Relaxed surfaces of Y3AlN2 (P63/mmc)

Miller indices refer to the conventional cell with roughly a = 3.5 Å, c = 21.0 Å. A slab's termination, or an adsorbate's site, needn't be the most stable one. Unless it was free, the lattice is the bulk crystal's, which may come from another functional.

A (10-10) slab (6 Al, 12 N and 18 Y atoms), relaxed in r2SCAN with the first 20 atoms held:
36
Lattice="3.4818 0 0 0 21.0402 0 0 0 27.3614" pbc="T T F"
Y 0 2.744 11.67
Y 0 7.776 11.67
N 0 11.97 11.67
N 0 19.59 11.67
N 1.741 1.45 12.676
N 1.741 9.07 12.676
Y 1.741 13.264 12.676
Y 1.741 18.296 12.676
Y 0 0 13.681
Al 0 5.26 13.681
Y 0 10.52 13.681
Al 0 15.78 13.681
Y 1.741 2.744 14.686
Y 1.741 7.776 14.686
N 1.741 11.97 14.686
N 1.741 19.59 14.686
N 0 1.45 15.691
N 0 9.07 15.691
Y 0 13.264 15.691
Y 0 18.296 15.691
Y 1.741 2.672 8.781
Y 1.741 7.848 8.781
Al 0 5.26 9.254
N 0 1.449 9.724
N 0 9.071 9.724
Y 1.741 10.543 10.755
Y 1.741 21.018 10.755
Al 1.741 5.26 11.366
Al 1.741 15.78 15.995
Y 1.741 0.023 16.606
Y 1.741 10.498 16.606
N 0 11.969 17.638
N 0 19.592 17.638
Al 0 15.78 18.107
Y 1.741 13.192 18.58
Y 1.741 18.369 18.58

A (10-10) slab (6 Al, 12 N and 18 Y atoms), relaxed in r2SCAN with the first 20 atoms held:
36
Lattice="3.4818 0 0 0 21.0402 0 0 0 27.3614" pbc="T T F"
Y 1.741 2.672 7.531
Y 1.741 7.848 7.531
Al 0 5.26 8.004
N 0 1.449 8.474
N 0 9.071 8.474
Y 1.741 10.543 9.505
Y 1.741 21.018 9.505
Al 1.741 5.26 10.116
Y 0 2.744 10.42
Y 0 7.776 10.42
N 0 11.97 10.42
N 0 19.59 10.42
N 1.741 1.45 11.426
N 1.741 9.07 11.426
Y 1.741 13.264 11.426
Y 1.741 18.296 11.426
Y 0 0 12.431
Al 0 5.26 12.431
Y 0 10.52 12.431
Al 0 15.78 12.431
N 1.741 11.939 13.42
N 1.741 19.621 13.42
Y 1.741 2.71 13.483
Y 1.741 7.81 13.483
N 0 1.38 14.361
N 0 9.14 14.361
Y 0 13.28 14.407
Y 0 18.281 14.407
Al 1.741 15.78 14.727
Y 1.741 10.554 15.34
Y 1.741 21.006 15.34
N 0 11.986 16.362
N 0 19.574 16.362
Al 0 15.78 16.83
Y 1.741 13.221 17.306
Y 1.741 18.34 17.306

A (10-10) slab with O added as an adsorbate (12 Al, 24 N, 1 O and 36 Y atoms), relaxed in r2SCAN with the first 40 atoms held:
73
Lattice="6.9636 0 0 0 21.0402 0 0 0 27.3614" pbc="T T F"
Y 1.741 2.672 7.531
Y 5.223 2.672 7.531
Y 1.741 7.848 7.531
Y 5.223 7.848 7.531
Al 0 5.26 8.004
Al 3.482 5.26 8.004
N 0 1.449 8.474
N 3.482 1.449 8.474
N 0 9.071 8.474
N 3.482 9.071 8.474
Y 1.741 10.543 9.505
Y 5.223 10.543 9.505
Y 1.741 21.018 9.505
Y 5.223 21.018 9.505
Al 1.741 5.26 10.116
Al 5.223 5.26 10.116
Y 0 2.744 10.42
Y 3.482 2.744 10.42
Y 0 7.776 10.42
Y 3.482 7.776 10.42
N 0 11.97 10.42
N 3.482 11.97 10.42
N 0 19.59 10.42
N 3.482 19.59 10.42
N 1.741 1.45 11.426
N 5.223 1.45 11.426
N 1.741 9.07 11.426
N 5.223 9.07 11.426
Y 1.741 13.264 11.426
Y 5.223 13.264 11.426
Y 1.741 18.296 11.426
Y 5.223 18.296 11.426
Y 0 0 12.431
Y 3.482 0 12.431
Al 0 5.26 12.431
Al 3.482 5.26 12.431
Y 0 10.52 12.431
Y 3.482 10.52 12.431
Al 0 15.78 12.431
Al 3.482 15.78 12.431
N 1.752 11.98 13.434
N 5.212 11.98 13.434
N 1.755 19.571 13.438
N 5.209 19.571 13.438
Y 1.739 2.702 13.492
Y 5.224 2.702 13.492
Y 1.74 7.817 13.487
Y 5.224 7.817 13.487
N 0 1.375 14.347
N 3.482 1.37 14.347
N 0 9.154 14.358
N 3.482 9.157 14.357
Y 0 13.279 14.377
Y 0 18.279 14.353
Y 3.482 13.405 14.486
Y 3.482 18.161 14.503
Y 1.751 10.584 15.33
Y 5.213 10.584 15.33
Y 1.756 20.962 15.348
Y 5.208 20.962 15.348
Al 1.447 15.774 15.436
Al 5.516 15.774 15.436
N 0 12.018 16.349
N 0 19.554 16.309
N 3.482 19.612 16.344
N 3.482 11.975 16.385
Al 3.482 15.757 17.223
Y 1.726 13.196 17.364
Y 5.238 13.196 17.364
Y 1.669 18.305 17.386
Y 5.295 18.305 17.386
Al 0 15.689 18.023
O 0 17.413 18.525

A (10-10) slab (12 Al, 24 N and 36 Y atoms), relaxed in r2SCAN with the first 40 atoms held:
72
Lattice="6.9636 0 0 0 21.0402 0 0 0 27.3614" pbc="T T F"
Y 1.741 2.672 7.531
Y 5.223 2.672 7.531
Y 1.741 7.848 7.531
Y 5.223 7.848 7.531
Al 0 5.26 8.004
Al 3.482 5.26 8.004
N 0 1.449 8.474
N 3.482 1.449 8.474
N 0 9.071 8.474
N 3.482 9.071 8.474
Y 1.741 10.543 9.505
Y 5.223 10.543 9.505
Y 1.741 21.018 9.505
Y 5.223 21.018 9.505
Al 1.741 5.26 10.116
Al 5.223 5.26 10.116
Y 0 2.744 10.42
Y 3.482 2.744 10.42
Y 0 7.776 10.42
Y 3.482 7.776 10.42
N 0 11.97 10.42
N 3.482 11.97 10.42
N 0 19.59 10.42
N 3.482 19.59 10.42
N 1.741 1.45 11.426
N 5.223 1.45 11.426
N 1.741 9.07 11.426
N 5.223 9.07 11.426
Y 1.741 13.264 11.426
Y 5.223 13.264 11.426
Y 1.741 18.296 11.426
Y 5.223 18.296 11.426
Y 0 0 12.431
Y 3.482 0 12.431
Al 0 5.26 12.431
Al 3.482 5.26 12.431
Y 0 10.52 12.431
Y 3.482 10.52 12.431
Al 0 15.78 12.431
Al 3.482 15.78 12.431
N 1.741 11.935 13.424
N 5.223 11.935 13.424
N 1.741 19.626 13.424
N 5.223 19.626 13.424
Y 1.741 2.712 13.483
Y 5.223 2.712 13.483
Y 1.741 7.807 13.482
Y 5.223 7.807 13.482
N 0 1.382 14.362
N 3.482 1.382 14.362
N 0 9.137 14.362
N 3.482 9.138 14.362
Y 0 13.273 14.408
Y 3.482 13.277 14.409
Y 0 18.287 14.406
Y 3.482 18.283 14.407
Al 1.734 15.781 14.714
Al 5.23 15.781 14.714
Y 1.741 10.55 15.34
Y 5.222 10.55 15.34
Y 1.741 21.01 15.341
Y 5.222 21.01 15.341
N 0 11.985 16.367
N 3.482 11.984 16.364
N 0 19.573 16.365
N 3.482 19.574 16.363
Al 0 15.778 16.833
Al 3.482 15.778 16.813
Y 1.741 13.214 17.309
Y 5.222 13.214 17.309
Y 1.741 18.342 17.306
Y 5.222 18.342 17.306

A (10-10) slab (6 Al, 12 N and 18 Y atoms), relaxed in RPBE with the first 26 atoms held:
36
Lattice="3.5116 0 0 0 21.2318 0 0 0 27.4645" pbc="T T F"
Y 1.756 0 10.691
Al 1.756 5.308 10.691
Y 1.756 10.616 10.691
Y 0 2.765 11.705
Y 0 7.851 11.705
N 0 12.084 11.705
N 0 19.764 11.705
N 1.756 1.468 12.719
N 1.756 9.148 12.719
Y 1.756 13.381 12.719
Y 1.756 18.467 12.719
Y 0 0 13.732
Al 0 5.308 13.732
Y 0 10.616 13.732
Al 0 15.924 13.732
Y 1.756 2.765 14.746
Y 1.756 7.851 14.746
N 1.756 12.084 14.746
N 1.756 19.764 14.746
N 0 1.468 15.76
N 0 9.148 15.76
Y 0 13.381 15.76
Y 0 18.467 15.76
Y 1.756 0 16.773
Y 1.756 10.616 16.773
Al 1.756 15.924 16.773
Al 0 5.308 8.543
Y 1.756 2.699 8.722
Y 1.756 7.917 8.722
N 0 1.451 9.705
N 0 9.165 9.705
N 0 12.067 17.759
N 0 19.781 17.759
Y 1.756 13.315 18.742
Y 1.756 18.533 18.742
Al 0 15.924 18.922

A (10-10) slab (6 Al, 12 N and 18 Y atoms), relaxed in RPBE with the first 28 atoms held:
36
Lattice="3.5116 0 0 0 21.2318 0 0 0 27.4645" pbc="T T F"
Al 0 5.308 7.293
Y 1.756 2.699 7.472
Y 1.756 7.917 7.472
N 0 1.451 8.455
N 0 9.165 8.455
Y 1.756 0 9.441
Al 1.756 5.308 9.441
Y 1.756 10.616 9.441
Y 0 2.765 10.455
Y 0 7.851 10.455
N 0 12.084 10.455
N 0 19.764 10.455
N 1.756 1.468 11.469
N 1.756 9.148 11.469
Y 1.756 13.381 11.469
Y 1.756 18.467 11.469
Y 0 0 12.482
Al 0 5.308 12.482
Y 0 10.616 12.482
Al 0 15.924 12.482
Y 1.756 2.765 13.496
Y 1.756 7.851 13.496
N 1.756 12.084 13.496
N 1.756 19.764 13.496
N 0 1.468 14.51
N 0 9.148 14.51
Y 0 13.381 14.51
Y 0 18.467 14.51
Al 1.756 15.924 14.84
Y 1.756 0.019 15.42
Y 1.756 10.597 15.42
N 0 12.077 16.493
N 0 19.771 16.493
Al 0 15.924 16.989
Y 1.756 13.301 17.422
Y 1.756 18.547 17.422

A (10-10) slab with H added as an adsorbate (12 Al, 1 H, 24 N and 36 Y atoms), relaxed in RPBE with the first 56 atoms held:
73
Lattice="7.0232 0 0 0 21.2318 0 0 0 27.4645" pbc="T T F"
Al 0 5.308 7.293
Al 3.512 5.308 7.293
Y 1.756 2.699 7.472
Y 5.267 2.699 7.472
Y 1.756 7.917 7.472
Y 5.267 7.917 7.472
N 0 1.451 8.455
N 3.512 1.451 8.455
N 0 9.165 8.455
N 3.512 9.165 8.455
Y 1.756 0 9.441
Y 5.267 0 9.441
Al 1.756 5.308 9.441
Al 5.267 5.308 9.441
Y 1.756 10.616 9.441
Y 5.267 10.616 9.441
Y 0 2.765 10.455
Y 3.512 2.765 10.455
Y 0 7.851 10.455
Y 3.512 7.851 10.455
N 0 12.084 10.455
N 3.512 12.084 10.455
N 0 19.764 10.455
N 3.512 19.764 10.455
N 1.756 1.468 11.469
N 5.267 1.468 11.469
N 1.756 9.148 11.469
N 5.267 9.148 11.469
Y 1.756 13.381 11.469
Y 5.267 13.381 11.469
Y 1.756 18.467 11.469
Y 5.267 18.467 11.469
Y 0 0 12.482
Y 3.512 0 12.482
Al 0 5.308 12.482
Al 3.512 5.308 12.482
Y 0 10.616 12.482
Y 3.512 10.616 12.482
Al 0 15.924 12.482
Al 3.512 15.924 12.482
Y 1.756 2.765 13.496
Y 5.267 2.765 13.496
Y 1.756 7.851 13.496
Y 5.267 7.851 13.496
N 1.756 12.084 13.496
N 5.267 12.084 13.496
N 1.756 19.764 13.496
N 5.267 19.764 13.496
N 0 1.468 14.51
N 3.512 1.468 14.51
N 0 9.148 14.51
N 3.512 9.148 14.51
Y 0 13.381 14.51
Y 3.512 13.381 14.51
Y 0 18.467 14.51
Y 3.512 18.467 14.51
Al 1.779 15.921 14.776
Al 5.244 15.921 14.776
Y 1.761 0.01 15.428
Y 5.263 0.01 15.428
Y 1.756 10.599 15.419
Y 5.268 10.599 15.419
N 0 19.802 16.388
N 0 12.077 16.502
N 3.512 12.081 16.494
N 3.512 19.8 16.508
Al 0 15.919 16.867
Al 3.512 15.947 16.961
Y 1.761 13.298 17.42
Y 5.263 13.298 17.42
Y 1.661 18.576 17.497
Y 5.362 18.576 17.497
H 0 18.719 18.988

A (10-10) slab with H added as an adsorbate (12 Al, 1 H, 24 N and 36 Y atoms), relaxed in RPBE with the first 56 atoms held:
73
Lattice="7.0232 0 0 0 21.2318 0 0 0 27.4645" pbc="T T F"
Al 0 5.308 7.293
Al 3.512 5.308 7.293
Y 1.756 2.699 7.472
Y 5.267 2.699 7.472
Y 1.756 7.917 7.472
Y 5.267 7.917 7.472
N 0 1.451 8.455
N 3.512 1.451 8.455
N 0 9.165 8.455
N 3.512 9.165 8.455
Y 1.756 0 9.441
Y 5.267 0 9.441
Al 1.756 5.308 9.441
Al 5.267 5.308 9.441
Y 1.756 10.616 9.441
Y 5.267 10.616 9.441
Y 0 2.765 10.455
Y 3.512 2.765 10.455
Y 0 7.851 10.455
Y 3.512 7.851 10.455
N 0 12.084 10.455
N 3.512 12.084 10.455
N 0 19.764 10.455
N 3.512 19.764 10.455
N 1.756 1.468 11.469
N 5.267 1.468 11.469
N 1.756 9.148 11.469
N 5.267 9.148 11.469
Y 1.756 13.381 11.469
Y 5.267 13.381 11.469
Y 1.756 18.467 11.469
Y 5.267 18.467 11.469
Y 0 0 12.482
Y 3.512 0 12.482
Al 0 5.308 12.482
Al 3.512 5.308 12.482
Y 0 10.616 12.482
Y 3.512 10.616 12.482
Al 0 15.924 12.482
Al 3.512 15.924 12.482
Y 1.756 2.765 13.496
Y 5.267 2.765 13.496
Y 1.756 7.851 13.496
Y 5.267 7.851 13.496
N 1.756 12.084 13.496
N 5.267 12.084 13.496
N 1.756 19.764 13.496
N 5.267 19.764 13.496
N 0 1.468 14.51
N 3.512 1.468 14.51
N 0 9.148 14.51
N 3.512 9.148 14.51
Y 0 13.381 14.51
Y 3.512 13.381 14.51
Y 0 18.467 14.51
Y 3.512 18.467 14.51
Al 1.756 15.914 14.567
Al 5.267 15.933 15.033
Y 1.756 0.039 15.408
Y 5.267 0.003 15.437
Y 1.756 10.582 15.401
Y 5.267 10.615 15.435
N 3.516 12.076 16.503
N 7.019 12.076 16.503
N 3.542 19.776 16.472
N 6.993 19.776 16.472
Al 0.285 15.921 16.919
Al 3.226 15.921 16.919
Y 5.267 13.399 17.375
Y 5.267 18.488 17.396
Y 1.756 13.176 17.488
Y 1.756 18.712 17.571
H 1.756 19.267 19.556

A (10-10) slab (12 Al, 24 N and 36 Y atoms), relaxed in RPBE with the first 56 atoms held:
72
Lattice="7.0232 0 0 0 21.2318 0 0 0 27.4645" pbc="T T F"
Al 0 5.308 7.293
Al 3.512 5.308 7.293
Y 1.756 2.699 7.472
Y 5.267 2.699 7.472
Y 1.756 7.917 7.472
Y 5.267 7.917 7.472
N 0 1.451 8.455
N 3.512 1.451 8.455
N 0 9.165 8.455
N 3.512 9.165 8.455
Y 1.756 0 9.441
Y 5.267 0 9.441
Al 1.756 5.308 9.441
Al 5.267 5.308 9.441
Y 1.756 10.616 9.441
Y 5.267 10.616 9.441
Y 0 2.765 10.455
Y 3.512 2.765 10.455
Y 0 7.851 10.455
Y 3.512 7.851 10.455
N 0 12.084 10.455
N 3.512 12.084 10.455
N 0 19.764 10.455
N 3.512 19.764 10.455
N 1.756 1.468 11.469
N 5.267 1.468 11.469
N 1.756 9.148 11.469
N 5.267 9.148 11.469
Y 1.756 13.381 11.469
Y 5.267 13.381 11.469
Y 1.756 18.467 11.469
Y 5.267 18.467 11.469
Y 0 0 12.482
Y 3.512 0 12.482
Al 0 5.308 12.482
Al 3.512 5.308 12.482
Y 0 10.616 12.482
Y 3.512 10.616 12.482
Al 0 15.924 12.482
Al 3.512 15.924 12.482
Y 1.756 2.765 13.496
Y 5.267 2.765 13.496
Y 1.756 7.851 13.496
Y 5.267 7.851 13.496
N 1.756 12.084 13.496
N 5.267 12.084 13.496
N 1.756 19.764 13.496
N 5.267 19.764 13.496
N 0 1.468 14.51
N 3.512 1.468 14.51
N 0 9.148 14.51
N 3.512 9.148 14.51
Y 0 13.381 14.51
Y 3.512 13.381 14.51
Y 0 18.467 14.51
Y 3.512 18.467 14.51
Al 1.758 15.921 14.812
Al 5.265 15.921 14.812
Y 1.756 0.016 15.416
Y 5.267 0.016 15.416
Y 1.756 10.599 15.418
Y 5.267 10.599 15.418
N 0 12.078 16.496
N 3.512 12.075 16.495
N 0 19.773 16.497
N 3.512 19.775 16.494
Al 0 15.935 16.964
Al 3.512 15.929 16.968
Y 1.757 13.3 17.421
Y 5.266 13.3 17.421
Y 1.755 18.558 17.426
Y 5.268 18.558 17.426

A (10-10) slab with OH added as an adsorbate (12 Al, 1 H, 24 N, 1 O and 36 Y atoms), relaxed in RPBE with the first 56 atoms held:
74
Lattice="7.0232 0 0 0 21.2318 0 0 0 27.4645" pbc="T T F"
Al 0 5.308 7.293
Al 3.512 5.308 7.293
Y 1.756 2.699 7.472
Y 5.267 2.699 7.472
Y 1.756 7.917 7.472
Y 5.267 7.917 7.472
N 0 1.451 8.455
N 3.512 1.451 8.455
N 0 9.165 8.455
N 3.512 9.165 8.455
Y 1.756 0 9.441
Y 5.267 0 9.441
Al 1.756 5.308 9.441
Al 5.267 5.308 9.441
Y 1.756 10.616 9.441
Y 5.267 10.616 9.441
Y 0 2.765 10.455
Y 3.512 2.765 10.455
Y 0 7.851 10.455
Y 3.512 7.851 10.455
N 0 12.084 10.455
N 3.512 12.084 10.455
N 0 19.764 10.455
N 3.512 19.764 10.455
N 1.756 1.468 11.469
N 5.267 1.468 11.469
N 1.756 9.148 11.469
N 5.267 9.148 11.469
Y 1.756 13.381 11.469
Y 5.267 13.381 11.469
Y 1.756 18.467 11.469
Y 5.267 18.467 11.469
Y 0 0 12.482
Y 3.512 0 12.482
Al 0 5.308 12.482
Al 3.512 5.308 12.482
Y 0 10.616 12.482
Y 3.512 10.616 12.482
Al 0 15.924 12.482
Al 3.512 15.924 12.482
Y 1.756 2.765 13.496
Y 5.267 2.765 13.496
Y 1.756 7.851 13.496
Y 5.267 7.851 13.496
N 1.756 12.084 13.496
N 5.267 12.084 13.496
N 1.756 19.764 13.496
N 5.267 19.764 13.496
N 0 1.468 14.51
N 3.512 1.468 14.51
N 0 9.148 14.51
N 3.512 9.148 14.51
Y 0 13.381 14.51
Y 3.512 13.381 14.51
Y 0 18.467 14.51
Y 3.512 18.467 14.51
Al 5.297 15.922 14.545
Al 1.728 15.926 15.017
Y 1.748 0.001 15.439
Y 5.277 0.02 15.419
Y 1.756 10.613 15.434
Y 5.267 10.583 15.403
N 3.515 19.793 16.393
N 0.003 12.079 16.5
N 3.508 12.074 16.5
N 7.018 19.804 16.506
Al 3.819 15.903 16.823
Al 6.751 15.946 16.974
Y 1.756 13.388 17.382
Y 5.274 13.181 17.491
Y 1.835 18.491 17.472
Y 5.143 18.673 17.576
O 3.425 18.725 19.15
H 3.427 18.099 19.891

A (10-10) slab with H added as an adsorbate (12 Al, 1 H, 24 N and 36 Y atoms), relaxed in RPBE with the first 56 atoms held:
73
Lattice="7.0232 0 0 0 21.2318 0 0 0 27.4645" pbc="T T F"
Al 0 5.308 7.293
Al 3.512 5.308 7.293
Y 1.756 2.699 7.472
Y 5.267 2.699 7.472
Y 1.756 7.917 7.472
Y 5.267 7.917 7.472
N 0 1.451 8.455
N 3.512 1.451 8.455
N 0 9.165 8.455
N 3.512 9.165 8.455
Y 1.756 0 9.441
Y 5.267 0 9.441
Al 1.756 5.308 9.441
Al 5.267 5.308 9.441
Y 1.756 10.616 9.441
Y 5.267 10.616 9.441
Y 0 2.765 10.455
Y 3.512 2.765 10.455
Y 0 7.851 10.455
Y 3.512 7.851 10.455
N 0 12.084 10.455
N 3.512 12.084 10.455
N 0 19.764 10.455
N 3.512 19.764 10.455
N 1.756 1.468 11.469
N 5.267 1.468 11.469
N 1.756 9.148 11.469
N 5.267 9.148 11.469
Y 1.756 13.381 11.469
Y 5.267 13.381 11.469
Y 1.756 18.467 11.469
Y 5.267 18.467 11.469
Y 0 0 12.482
Y 3.512 0 12.482
Al 0 5.308 12.482
Al 3.512 5.308 12.482
Y 0 10.616 12.482
Y 3.512 10.616 12.482
Al 0 15.924 12.482
Al 3.512 15.924 12.482
Y 1.756 2.765 13.496
Y 5.267 2.765 13.496
Y 1.756 7.851 13.496
Y 5.267 7.851 13.496
N 1.756 12.084 13.496
N 5.267 12.084 13.496
N 1.756 19.764 13.496
N 5.267 19.764 13.496
N 0 1.468 14.51
N 3.512 1.468 14.51
N 0 9.148 14.51
N 3.512 9.148 14.51
Y 0 13.381 14.51
Y 3.512 13.381 14.51
Y 0 18.467 14.51
Y 3.512 18.467 14.51
Al 5.288 15.924 14.566
Al 1.736 15.925 15.001
Y 1.75 -0.001 15.438
Y 5.271 0.017 15.419
Y 1.756 10.611 15.433
Y 5.266 10.582 15.404
N 3.513 19.801 16.393
N 0.001 12.08 16.495
N 3.506 12.074 16.504
N 7.019 19.802 16.515
Al 3.795 15.909 16.856
Al 6.757 15.934 16.956
Y 1.752 13.384 17.38
Y 1.834 18.487 17.449
Y 5.275 13.182 17.491
Y 5.157 18.655 17.55
H 3.433 18.691 18.995

A (10-10) slab (12 Al, 24 N and 36 Y atoms), relaxed in RPBE with the first 56 atoms held:
72
Lattice="7.0232 0 0 0 21.2318 0 0 0 27.4645" pbc="T T F"
Al 0 5.308 7.293
Al 3.512 5.308 7.293
Y 1.756 2.699 7.472
Y 5.267 2.699 7.472
Y 1.756 7.917 7.472
Y 5.267 7.917 7.472
N 0 1.451 8.455
N 3.512 1.451 8.455
N 0 9.165 8.455
N 3.512 9.165 8.455
Y 1.756 0 9.441
Y 5.267 0 9.441
Al 1.756 5.308 9.441
Al 5.267 5.308 9.441
Y 1.756 10.616 9.441
Y 5.267 10.616 9.441
Y 0 2.765 10.455
Y 3.512 2.765 10.455
Y 0 7.851 10.455
Y 3.512 7.851 10.455
N 0 12.084 10.455
N 3.512 12.084 10.455
N 0 19.764 10.455
N 3.512 19.764 10.455
N 1.756 1.468 11.469
N 5.267 1.468 11.469
N 1.756 9.148 11.469
N 5.267 9.148 11.469
Y 1.756 13.381 11.469
Y 5.267 13.381 11.469
Y 1.756 18.467 11.469
Y 5.267 18.467 11.469
Y 0 0 12.482
Y 3.512 0 12.482
Al 0 5.308 12.482
Al 3.512 5.308 12.482
Y 0 10.616 12.482
Y 3.512 10.616 12.482
Al 0 15.924 12.482
Al 3.512 15.924 12.482
Y 1.756 2.765 13.496
Y 5.267 2.765 13.496
Y 1.756 7.851 13.496
Y 5.267 7.851 13.496
N 1.756 12.084 13.496
N 5.267 12.084 13.496
N 1.756 19.764 13.496
N 5.267 19.764 13.496
N 0 1.468 14.51
N 3.512 1.468 14.51
N 0 9.148 14.51
N 3.512 9.148 14.51
Y 0 13.381 14.51
Y 3.512 13.381 14.51
Y 0 18.467 14.51
Y 3.512 18.467 14.51
Al 5.273 15.921 14.585
Al 1.747 15.923 15.024
Y 1.756 0.002 15.431
Y 5.267 0.03 15.403
Y 1.756 10.613 15.434
Y 5.268 10.584 15.404
N 0.003 12.076 16.5
N 3.505 12.08 16.5
N 0.002 19.773 16.502
N 3.508 19.772 16.505
Al 3.78 15.931 16.943
Al 6.736 15.925 16.951
Y 1.753 13.393 17.383
Y 1.755 18.46 17.386
Y 5.267 13.189 17.487
Y 5.267 18.662 17.489

A (10-10) slab with N added as an adsorbate (12 Al, 25 N and 36 Y atoms), relaxed in RPBE with the first 56 atoms held:
73
Lattice="7.0232 0 0 0 21.2318 0 0 0 27.4645" pbc="T T F"
Al 0 5.308 7.293
Al 3.512 5.308 7.293
Y 1.756 2.699 7.472
Y 5.267 2.699 7.472
Y 1.756 7.917 7.472
Y 5.267 7.917 7.472
N 0 1.451 8.455
N 3.512 1.451 8.455
N 0 9.165 8.455
N 3.512 9.165 8.455
Y 1.756 0 9.441
Y 5.267 0 9.441
Al 1.756 5.308 9.441
Al 5.267 5.308 9.441
Y 1.756 10.616 9.441
Y 5.267 10.616 9.441
Y 0 2.765 10.455
Y 3.512 2.765 10.455
Y 0 7.851 10.455
Y 3.512 7.851 10.455
N 0 12.084 10.455
N 3.512 12.084 10.455
N 0 19.764 10.455
N 3.512 19.764 10.455
N 1.756 1.468 11.469
N 5.267 1.468 11.469
N 1.756 9.148 11.469
N 5.267 9.148 11.469
Y 1.756 13.381 11.469
Y 5.267 13.381 11.469
Y 1.756 18.467 11.469
Y 5.267 18.467 11.469
Y 0 0 12.482
Y 3.512 0 12.482
Al 0 5.308 12.482
Al 3.512 5.308 12.482
Y 0 10.616 12.482
Y 3.512 10.616 12.482
Al 0 15.924 12.482
Al 3.512 15.924 12.482
Y 1.756 2.765 13.496
Y 5.267 2.765 13.496
Y 1.756 7.851 13.496
Y 5.267 7.851 13.496
N 1.756 12.084 13.496
N 5.267 12.084 13.496
N 1.756 19.764 13.496
N 5.267 19.764 13.496
N 0 1.468 14.51
N 3.512 1.468 14.51
N 0 9.148 14.51
N 3.512 9.148 14.51
Y 0 13.381 14.51
Y 3.512 13.381 14.51
Y 0 18.467 14.51
Y 3.512 18.467 14.51
Al 1.6 15.913 15.29
Al 5.423 15.913 15.29
Y 1.767 0.001 15.447
Y 5.256 0.001 15.447
Y 1.76 10.591 15.407
Y 5.263 10.591 15.407
N 0 19.785 16.399
N 3.512 19.843 16.404
N 3.512 12.038 16.5
N 0 12.094 16.482
Al 3.512 15.851 17.26
Y 1.758 13.244 17.455
Y 5.265 13.244 17.455
Y 1.661 18.512 17.523
Y 5.362 18.512 17.523
Al 0 15.823 18.06
N 0 17.572 18.565

A (10-10) slab with N added as an adsorbate (12 Al, 25 N and 36 Y atoms), relaxed in RPBE with the first 56 atoms held:
73
Lattice="7.0232 0 0 0 21.2318 0 0 0 27.4645" pbc="T T F"
Al 0 5.308 7.293
Al 3.512 5.308 7.293
Y 1.756 2.699 7.472
Y 5.267 2.699 7.472
Y 1.756 7.917 7.472
Y 5.267 7.917 7.472
N 0 1.451 8.455
N 3.512 1.451 8.455
N 0 9.165 8.455
N 3.512 9.165 8.455
Y 1.756 0 9.441
Y 5.267 0 9.441
Al 1.756 5.308 9.441
Al 5.267 5.308 9.441
Y 1.756 10.616 9.441
Y 5.267 10.616 9.441
Y 0 2.765 10.455
Y 3.512 2.765 10.455
Y 0 7.851 10.455
Y 3.512 7.851 10.455
N 0 12.084 10.455
N 3.512 12.084 10.455
N 0 19.764 10.455
N 3.512 19.764 10.455
N 1.756 1.468 11.469
N 5.267 1.468 11.469
N 1.756 9.148 11.469
N 5.267 9.148 11.469
Y 1.756 13.381 11.469
Y 5.267 13.381 11.469
Y 1.756 18.467 11.469
Y 5.267 18.467 11.469
Y 0 0 12.482
Y 3.512 0 12.482
Al 0 5.308 12.482
Al 3.512 5.308 12.482
Y 0 10.616 12.482
Y 3.512 10.616 12.482
Al 0 15.924 12.482
Al 3.512 15.924 12.482
Y 1.756 2.765 13.496
Y 5.267 2.765 13.496
Y 1.756 7.851 13.496
Y 5.267 7.851 13.496
N 1.756 12.084 13.496
N 5.267 12.084 13.496
N 1.756 19.764 13.496
N 5.267 19.764 13.496
N 0 1.468 14.51
N 3.512 1.468 14.51
N 0 9.148 14.51
N 3.512 9.148 14.51
Y 0 13.381 14.51
Y 3.512 13.381 14.51
Y 0 18.467 14.51
Y 3.512 18.467 14.51
N 0 3.574 12.53
Al 1.755 15.927 14.819
Al 5.268 15.927 14.819
Y 1.75 0.05 15.421
Y 5.273 0.05 15.421
Y 1.756 10.599 15.416
Y 5.267 10.599 15.416
N 0 12.074 16.496
N 3.512 12.074 16.497
N 0 19.766 16.499
N 3.512 19.772 16.491
Al 0 15.926 16.978
Al 3.512 15.924 16.977
Y 1.756 13.291 17.426
Y 5.267 13.291 17.426
Y 1.757 18.563 17.426
Y 5.266 18.563 17.426

A (10-18) slab (12 Al, 24 N and 36 Y atoms), relaxed in r2SCAN with the first 26 atoms held:
72
Lattice="3.4818 0 0 0 32.0093 0 0 0 26.7036" pbc="T T F"
Y 1.741 14.876 11.126
Y 0 5.966 11.614
Y 0 30.124 11.786
N 1.741 7.575 11.929
N 0 27.758 12.132
Al 0 1.283 12.361
Y 0 9.285 12.361
Al 0 17.288 12.361
Y 0 25.29 12.361
N 0 22.822 12.589
N 1.741 10.996 12.793
Y 0 20.456 12.935
Y 0 12.604 13.108
Y 1.741 3.694 13.596
Y 1.741 27.851 13.768
N 0 5.302 13.911
N 1.741 25.486 14.114
Y 1.741 7.013 14.343
Al 1.741 15.015 14.343
Y 1.741 23.017 14.343
Al 1.741 31.02 14.343
N 1.741 20.549 14.571
N 0 8.724 14.775
Y 1.741 18.184 14.917
Y 1.741 10.332 15.09
Y 0 1.422 15.578
Y 0 2.279 7.624
Y 0 10.618 7.687
N 1.741 12.079 8.067
N 0 0.238 8.391
Y 0 13.78 8.5
Y 0 29.792 8.503
Al 0 5.438 8.62
N 1.741 15.492 8.84
Y 0 25.306 8.903
N 0 27.464 8.886
Y 0 17.038 9.071
Y 1.741 8.173 9.6
Al 0 20.407 9.578
Y 1.741 0.402 9.791
N 0 9.806 9.868
N 1.741 30.01 10.01
Al 1.741 3.653 10.084
Y 1.741 11.524 10.41
N 1.741 25.108 10.447
Y 1.741 27.609 10.398
N 0 13.24 10.774
Al 1.741 18.832 10.907
Y 1.741 22.736 10.919
Y 0 25.571 15.784
Al 0 29.475 15.797
N 1.741 3.058 15.929
Y 0 4.774 16.294
Y 0 20.698 16.305
N 0 23.199 16.256
Al 0 12.645 16.619
N 0 18.298 16.694
N 1.741 6.492 16.836
Y 0 15.896 16.913
Y 0 8.125 17.104
Al 1.741 27.9 17.126
Y 1.741 31.269 17.632
N 1.741 20.844 17.818
Y 1.741 23.001 17.801
N 0 0.806 17.864
Al 1.741 10.86 18.084
Y 1.741 2.518 18.203
Y 1.741 18.515 18.201
N 1.741 16.06 18.313
N 0 4.219 18.637
Y 1.741 5.68 19.017
Y 1.741 14.019 19.08
